Relaxed crystal structures

LaIrSn (P-62m), relaxed in PBE:
{"group": "P-62m", "cell": {"a": 7.549, "c": 4.258}, "sites": [["La", "3f", 0.5846, 0, 0], ["Sn", "3g", 0.247, 0, 0.5], ["Ir", "2d", "1/3", "2/3", 0.5], ["Ir", "1a", 0, 0, 0]]}

Sr3Ir4Sn4 (I-43m), relaxed in PBE:
{"group": "I-43m", "cell": {"a": 8.173}, "sites": [["Sr", "6b", 0, 0.5, 0.5], ["Ir", "8c", 0.1243, 0.1243, 0.1243], ["Sn", "8c", 0.3068, 0.3068, 0.3068]]}

LaIr2Sn2 (P4/nmm), relaxed in PBE:
{"group": "P4/nmm", "origin": 2, "cell": {"a": 4.508, "c": 10.984}, "sites": [["La", "2c", 0.25, 0.25, 0.2506], ["Sn", "2a", 0.75, 0.25, 0], ["Ir", "2c", 0.25, 0.25, 0.8668], ["Ir", "2b", 0.75, 0.25, 0.5], ["Sn", "2c", 0.25, 0.25, 0.6296]]}

BaIr2Sn2 (P4/nmm), relaxed in PBE:
{"group": "P4/nmm", "origin": 2, "cell": {"a": 4.621, "c": 11.117}, "sites": [["Ba", "2c", 0.25, 0.25, 0.2545], ["Sn", "2a", 0.75, 0.25, 0], ["Ir", "2c", 0.25, 0.25, 0.872], ["Ir", "2b", 0.75, 0.25, 0.5], ["Sn", "2c", 0.25, 0.25, 0.6251]]}

BaIr2Sn2 (I4/mmm), relaxed in PBE:
{"group": "I4/mmm", "cell": {"a": 4.501, "c": 12.038}, "sites": [["Ba", "2a", 0, 0, 0], ["Ir", "4d", 0, 0.5, 0.25], ["Sn", "4e", 0, 0, 0.3653]]}

BaIr2Sn2 (I4/mmm), no spin, relaxed in PBE:
{"group": "I4/mmm", "cell": {"a": 4.569, "c": 34.543}, "sites": [["Ba", "2a", 0, 0, 0], ["Ba", "4e", 0, 0, 0.3331], ["Ir", "8g", 0, 0.5, 0.0859], ["Ir", "4e", 0, 0, 0.208], ["Sn", "4e", 0, 0, 0.4527], ["Sn", "4e", 0, 0, 0.1273], ["Sn", "4d", 0, 0.5, 0.25]]}

BaLaIr4Sn4 (P4mm), relaxed in PBE:
{"group": "P4mm", "cell": {"a": 4.567, "c": 11.034}, "sites": [["Ba", "1a", 0, 0, 0.259], ["La", "1b", 0.5, 0.5, 0.7519], ["Sn", "2c", 0.5, 0, 0.0018], ["Ir", "1b", 0.5, 0.5, 0.1342], ["Sn", "1b", 0.5, 0.5, 0.3826], ["Ir", "2c", 0.5, 0, 0.5137], ["Sn", "1a", 0, 0, 0.6379], ["Ir", "1a", 0, 0, 0.8735]]}

Ba2Ir3PtSn4 (P4mm), relaxed in PBE:
{"group": "P4mm", "cell": {"a": 4.633, "c": 11.154}, "sites": [["Ba", "1a", 0, 0, 0.254], ["Ba", "1b", 0.5, 0.5, 0.7436], ["Sn", "2c", 0.5, 0, -0.0036], ["Pt", "1b", 0.5, 0.5, 0.1297], ["Sn", "1b", 0.5, 0.5, 0.3781], ["Ir", "2c", 0.5, 0, 0.5007], ["Sn", "1a", 0, 0, 0.6256], ["Ir", "1a", 0, 0, 0.8711]]}

Ba2Ir3PtSn4 (P4/nmm), no spin, relaxed in PBE:
{"group": "P4/nmm", "origin": 2, "cell": {"a": 4.627, "c": 22.371}, "sites": [["Sn", "2a", 0.75, 0.25, 0], ["Pt", "2c", 0.25, 0.25, 0.0663], ["Sn", "2c", 0.25, 0.25, 0.1902], ["Ba", "2c", 0.25, 0.25, 0.8715], ["Ir", "4f", 0.75, 0.25, 0.2518], ["Sn", "2c", 0.25, 0.25, 0.6863], ["Ir", "2c", 0.25, 0.25, 0.5633], ["Ba", "2c", 0.25, 0.25, 0.374], ["Sn", "2b", 0.75, 0.25, 0.5]]}

SrLa2Ir3Sn3 (Amm2), relaxed in PBE:
{"group": "Amm2", "cell": {"a": 4.307, "b": 13.32, "c": 7.382}, "sites": [["Sr", "2a", 0, 0, 0.583], ["La", "4d", 0, 0.2936, 0.7062], ["Sn", "2b", 0.5, 0, 0.2516], ["Sn", "4e", 0.5, 0.1191, 0.8707], ["Ir", "4e", 0.5, 0.3188, 0.9938], ["Ir", "2a", 0, 0, 0.0112]]}

CaLa2Ir3Sn3 (Amm2), relaxed in PBE:
{"group": "Amm2", "cell": {"a": 4.274, "b": 13.179, "c": 7.322}, "sites": [["Ca", "2a", 0, 0, 0.583], ["La", "4d", 0, 0.294, 0.7016], ["Sn", "2b", 0.5, 0, 0.253], ["Sn", "4e", 0.5, 0.119, 0.8626], ["Ir", "4e", 0.5, 0.3231, 0.9886], ["Ir", "2a", 0, 0, -0.0021]]}

La2YIr3Sn3 (Amm2), relaxed in PBE:
{"group": "Amm2", "cell": {"a": 4.206, "b": 12.931, "c": 7.527}, "sites": [["Y", "2a", 0, 0, 0.588], ["La", "4d", 0, 0.2928, 0.7047], ["Sn", "2b", 0.5, 0, 0.2461], ["Sn", "4e", 0.5, 0.1238, 0.869], ["Ir", "4e", 0.5, 0.3389, -0.0032], ["Ir", "2a", 0, 0, 0.9877]]}
